Relaxed structures: Fm-3m Co2FeGa(111) on P63/mmc Ru(0001)

3 cells of Co2FeGa(111) on 7 of Ru(0001), with [11-2] along [5-4-10]; the film is strained by +3.1% and +3.1% in the plane and −3.5% along its normal. The learned potential PET-MAD placed the film on the substrate, for up to three pairs of terminations. DFT then relaxed up to 6 Å on each side of the interface, with the rest of the substrate held and the rest of the film rigid, and the same atoms of each slab alone.

The interface (24 Co, 12 Fe, 12 Ga and 42 Ru atoms), relaxed in r2SCAN+rVV10:
90
Lattice="-1.3496 7.0126 0 -5.3983 -4.6751 0 0 0 38.4" pbc="T T F"
Ru -5.397 -3.118 7.116
Ru -4.048 -0.78 7.116
Ru -1.349 -0.78 7.116
Ru -5.397 1.557 7.116
Ru -2.698 1.557 7.116
Ru -4.048 3.895 7.116
Ru -1.349 3.895 7.116
Ru -5.398 -1.558 9.168
Ru -2.699 -1.558 9.168
Ru -4.049 0.779 9.168
Ru -1.349 0.78 9.168
Ru -5.398 3.117 9.168
Ru -2.699 3.117 9.168
Ru -1.349 5.455 9.168
Ru -5.399 -3.118 11.32
Ru -4.049 -0.78 11.32
Ru -1.35 -0.78 11.32
Ru -5.399 1.557 11.32
Ru -2.7 1.557 11.32
Ru -4.049 3.895 11.32
Ru -1.35 3.895 11.32
Ru -2.708 -1.56 13.466
Ru -5.392 -1.543 13.462
Ru -4.052 0.779 13.46
Ru -1.371 0.78 13.462
Ru -5.392 3.101 13.462
Ru -2.699 3.112 13.466
Ru -1.351 5.462 13.465
Ru -5.401 -3.116 15.501
Ru -4.029 -0.76 15.62
Ru -1.365 -0.777 15.576
Ru -5.397 1.53 15.62
Ru -2.728 1.569 15.621
Ru -4.046 3.884 15.577
Ru -1.343 3.908 15.575
Ru -5.361 -1.624 17.603
Ru -1.314 0.85 17.603
Ru -5.477 3.119 17.601
Ru -2.726 -1.611 17.682
Ru -2.641 3.126 17.681
Ru -1.387 5.505 17.68
Ru -4.052 0.781 17.96
Co -6.133 -0.637 19.557
Co -1.78 -0.308 19.558
Co -4.244 3.294 19.559
Fe -3.83 -1.484 20.029
Fe -6.128 1.725 20.03
Fe -2.199 2.109 20.029
Co -2.704 4.679 20.706
Co -5.401 -3.112 20.789
Co -4.053 0.784 20.802
Ga -5.823 -0.792 21.838
Ga -1.802 0.038 21.839
Ga -4.53 3.106 21.839
Co -3.587 -1.551 22.496
Co -6.307 1.55 22.495
Co -2.262 2.355 22.495
Fe -5.402 -3.111 23.313
Fe -4.052 0.784 23.323
Fe -2.702 4.68 23.298
Co -5.852 -0.776 24.165
Co -1.8 0.004 24.165
Co -4.502 3.123 24.165
Ga -3.601 -1.554 24.968
Ga -6.3 1.563 24.968
Ga -2.251 2.342 24.968
Co -5.4 -3.112 25.755
Co -4.051 0.784 25.755
Co -2.701 4.68 25.755
Fe -5.85 -0.775 26.543
Fe -1.801 0.005 26.543
Fe -4.5 3.121 26.543
Co -3.601 -1.554 27.331
Co -6.3 1.563 27.331
Co -2.251 2.342 27.331
Ga -5.4 -3.112 28.118
Ga -4.051 0.784 28.118
Ga -2.701 4.68 28.118
Co -5.85 -0.775 28.906
Co -1.801 0.005 28.906
Co -4.5 3.121 28.906
Fe -3.601 -1.554 29.694
Fe -6.3 1.563 29.694
Fe -2.251 2.342 29.694
Co -5.4 -3.112 30.481
Co -4.051 0.784 30.481
Co -2.701 4.68 30.481
Ga -5.85 -0.775 31.269
Ga -1.801 0.005 31.269
Ga -4.5 3.121 31.269

The strained slab of Fm-3m Co2FeGa(111) alone (24 Co, 12 Fe and 12 Ga atoms), relaxed in r2SCAN+rVV10:
48
Lattice="-1.3496 7.0126 0 -5.3983 -4.6751 0 0 0 25.6" pbc="T T F"
Co -5.845 -0.766 6.834
Co -1.796 0.014 6.834
Co -4.495 3.13 6.834
Fe -3.596 -1.544 7.641
Fe -6.295 1.573 7.641
Fe -2.246 2.352 7.641
Co -5.396 -3.102 8.208
Co -4.046 0.793 8.208
Co -2.696 4.689 8.208
Ga -5.844 -0.765 9.187
Ga -1.795 0.014 9.187
Ga -4.495 3.131 9.187
Co -3.595 -1.544 9.969
Co -6.294 1.572 9.969
Co -2.245 2.352 9.969
Fe -5.395 -3.103 10.754
Fe -4.045 0.793 10.754
Fe -2.696 4.689 10.754
Co -5.845 -0.765 11.575
Co -1.796 0.014 11.575
Co -4.495 3.131 11.575
Ga -3.593 -1.545 12.406
Ga -6.292 1.572 12.406
Ga -2.243 2.351 12.406
Co -5.392 -3.104 13.194
Co -4.043 0.792 13.194
Co -2.693 4.688 13.194
Fe -5.842 -0.766 13.982
Fe -1.793 0.013 13.982
Fe -4.493 3.13 13.982
Co -3.593 -1.545 14.769
Co -6.292 1.572 14.769
Co -2.243 2.351 14.769
Ga -5.392 -3.104 15.557
Ga -4.043 0.792 15.557
Ga -2.693 4.688 15.557
Co -5.842 -0.766 16.345
Co -1.793 0.013 16.345
Co -4.493 3.13 16.345
Fe -3.593 -1.545 17.132
Fe -6.292 1.572 17.132
Fe -2.243 2.351 17.132
Co -5.392 -3.104 17.92
Co -4.043 0.792 17.92
Co -2.693 4.688 17.92
Ga -5.842 -0.766 18.708
Ga -1.793 0.013 18.708
Ga -4.493 3.13 18.708

The interface (24 Co, 12 Fe, 12 Ga and 42 Ru atoms), relaxed in r2SCAN+rVV10:
90
Lattice="-1.3496 7.0126 0 -5.3983 -4.6751 0 0 0 38.4" pbc="T T F"
Ru -5.397 -3.118 7.04
Ru -4.048 -0.78 7.04
Ru -1.349 -0.78 7.04
Ru -5.397 1.557 7.04
Ru -2.698 1.557 7.04
Ru -4.048 3.895 7.04
Ru -1.349 3.895 7.04
Ru -5.398 -1.558 9.092
Ru -2.699 -1.558 9.092
Ru -4.049 0.779 9.092
Ru -1.349 0.78 9.092
Ru -5.398 3.117 9.092
Ru -2.699 3.117 9.092
Ru -1.349 5.455 9.092
Ru -5.399 -3.118 11.244
Ru -4.049 -0.78 11.244
Ru -1.35 -0.78 11.244
Ru -5.399 1.557 11.244
Ru -2.7 1.557 11.244
Ru -4.049 3.895 11.244
Ru -1.35 3.895 11.244
Ru -5.396 -1.561 13.394
Ru -2.707 -1.563 13.394
Ru -4.032 0.773 13.394
Ru -1.357 0.797 13.396
Ru -5.403 3.127 13.392
Ru -2.715 3.105 13.396
Ru -1.355 5.454 13.395
Ru -5.4 -3.111 15.533
Ru -4.045 -0.782 15.531
Ru -1.372 -0.755 15.477
Ru -5.367 1.568 15.465
Ru -4.051 3.897 15.53
Ru -1.359 3.87 15.478
Ru -2.698 1.559 15.6
Ru -1.342 5.467 17.398
Ru -5.43 -1.54 17.593
Ru -2.673 -1.539 17.596
Ru -4.112 0.777 17.637
Ru -5.394 3.086 17.579
Ru -1.315 0.736 17.654
Ru -2.671 3.173 17.654
Ga -4.069 -2.375 19.569
Ga -2.736 1.53 19.595
Ga -1.408 5.372 19.707
Co -2.297 -0.789 20.128
Co -4.976 2.285 20.11
Co -0.935 3.034 20.127
Fe -4.534 -0.049 21.045
Fe -0.476 0.733 21.049
Fe -3.193 3.849 21.046
Co -4.079 -2.382 21.882
Co -2.732 1.515 21.899
Co -1.383 5.409 21.955
Ga -2.289 -0.819 22.66
Ga -4.974 2.299 22.654
Ga -0.929 3.064 22.659
Co -4.533 -0.04 23.445
Co -0.479 0.733 23.447
Co -3.177 3.855 23.445
Fe -4.078 -2.379 24.299
Fe -2.729 1.516 24.303
Fe -1.379 5.412 24.321
Co -2.279 -0.821 25.112
Co -4.978 2.296 25.112
Co -0.929 3.075 25.112
Ga -4.528 -0.042 25.9
Ga -0.479 0.737 25.9
Ga -3.178 3.854 25.9
Co -4.078 -2.38 26.687
Co -2.728 1.516 26.687
Co -1.379 5.412 26.687
Fe -2.279 -0.821 27.475
Fe -4.978 2.296 27.475
Fe -0.929 3.075 27.475
Co -4.528 -0.042 28.263
Co -0.479 0.737 28.263
Co -3.178 3.854 28.263
Ga -4.078 -2.38 29.05
Ga -2.728 1.516 29.05
Ga -1.379 5.412 29.05
Co -2.279 -0.821 29.838
Co -4.978 2.296 29.838
Co -0.929 3.075 29.838
Fe -4.528 -0.042 30.626
Fe -0.479 0.737 30.626
Fe -3.178 3.854 30.626
Co -4.078 -2.38 31.413
Co -2.728 1.516 31.413
Co -1.379 5.412 31.413

The strained slab of Fm-3m Co2FeGa(111) alone (24 Co, 12 Fe and 12 Ga atoms), relaxed in r2SCAN+rVV10:
48
Lattice="-1.3496 7.0126 0 -5.3983 -4.6751 0 0 0 25.6" pbc="T T F"
Ga -4.07 -2.371 6.84
Ga -2.72 1.524 6.84
Ga -1.37 5.42 6.84
Co -2.273 -0.812 7.541
Co -4.973 2.305 7.541
Co -0.924 3.084 7.541
Fe -4.523 -0.033 8.315
Fe -0.474 0.746 8.315
Fe -3.173 3.863 8.315
Co -4.073 -2.37 9.198
Co -2.723 1.525 9.198
Co -1.374 5.421 9.198
Ga -2.274 -0.812 9.981
Ga -4.974 2.305 9.981
Ga -0.925 3.084 9.981
Co -4.524 -0.032 10.742
Co -0.475 0.747 10.742
Co -3.174 3.863 10.742
Fe -4.072 -2.371 11.591
Fe -2.722 1.525 11.591
Fe -1.372 5.421 11.591
Co -2.272 -0.812 12.406
Co -4.971 2.304 12.406
Co -0.923 3.084 12.406
Ga -4.521 -0.033 13.194
Ga -0.473 0.746 13.194
Ga -3.172 3.863 13.194
Co -4.072 -2.371 13.982
Co -2.722 1.525 13.982
Co -1.373 5.421 13.982
Fe -2.272 -0.812 14.769
Fe -4.971 2.304 14.769
Fe -0.923 3.084 14.769
Co -4.521 -0.033 15.557
Co -0.473 0.746 15.557
Co -3.172 3.863 15.557
Ga -4.072 -2.371 16.345
Ga -2.722 1.525 16.345
Ga -1.373 5.421 16.345
Co -2.272 -0.812 17.132
Co -4.971 2.304 17.132
Co -0.923 3.084 17.132
Fe -4.521 -0.033 17.92
Fe -0.473 0.746 17.92
Fe -3.172 3.863 17.92
Co -4.072 -2.371 18.708
Co -2.722 1.525 18.708
Co -1.373 5.421 18.708
